Relaxed crystal structures

CsNF6 (R-3m), relaxed in r2SCAN:
{"group": "R-3m", "cell": {"a": 5.699, "c": 13.675}, "sites": [["Cs", "3a", 0, 0, 0], ["N", "3b", 0, 0, 0.5], ["F", "18h", 0.1296, 0.8704, 0.4341]]}

AgAsF6 (R-3m), relaxed in r2SCAN:
{"group": "R-3m", "cell": {"a": 7.201, "c": 6.749}, "sites": [["Ag", "3a", 0, 0, 0], ["As", "3b", 0, 0, 0.5], ["F", "18h", 0.113, 0.887, 0.6515]]}

InAsF6 (R-3m), relaxed in r2SCAN:
{"group": "R-3m", "cell": {"a": 7.55, "c": 7.536}, "sites": [["In", "3a", 0, 0, 0], ["As", "3b", 0, 0, 0.5], ["F", "18h", 0.1083, 0.8917, 0.6349]]}

CuAsF6 (R-3m), relaxed in r2SCAN:
{"group": "R-3m", "cell": {"a": 7.731, "c": 5.986}, "sites": [["Cu", "3a", 0, 0, 0], ["As", "3b", 0, 0, 0.5], ["F", "18h", 0.1044, 0.8956, 0.6732]]}

BaTeF6 (R-3m), relaxed in r2SCAN:
{"group": "R-3m", "cell": {"a": 7.607, "c": 7.674}, "sites": [["Ba", "3a", 0, 0, 0], ["Te", "3b", 0, 0, 0.5], ["F", "18h", 0.121, 0.879, 0.674]]}

AgAuF6 (R-3m), relaxed in r2SCAN:
{"group": "R-3m", "cell": {"a": 7.209, "c": 7.014}, "sites": [["Ag", "3a", 0, 0, 0], ["Au", "3b", 0, 0, 0.5], ["F", "18h", 0.1214, 0.8786, 0.6677]]}

AgAsF6 (R-3m), relaxed in r2SCAN:
{"group": "R-3m", "cell": {"a": 5.122, "c": 14.154}, "sites": [["Ag", "3a", 0, 0, 0], ["As", "3b", 0, 0, 0.5], ["F", "18h", 0.1591, 0.8409, 0.4285]]}

AuAsF6 (R-3m), relaxed in r2SCAN:
{"group": "R-3m", "cell": {"a": 7.268, "c": 6.798}, "sites": [["Au", "3a", 0, 0, 0], ["As", "3b", 0, 0, 0.5], ["F", "18h", 0.1122, 0.8878, 0.6503]]}

AgAsF6 (R-3), relaxed in r2SCAN:
{"group": "R-3", "cell": {"a": 5.171, "c": 14.511}, "sites": [["Ag", "3a", 0, 0, 0], ["As", "3b", 0, 0, 0.5], ["F", "18f", 0.292, 1.0377, 0.5694]]}
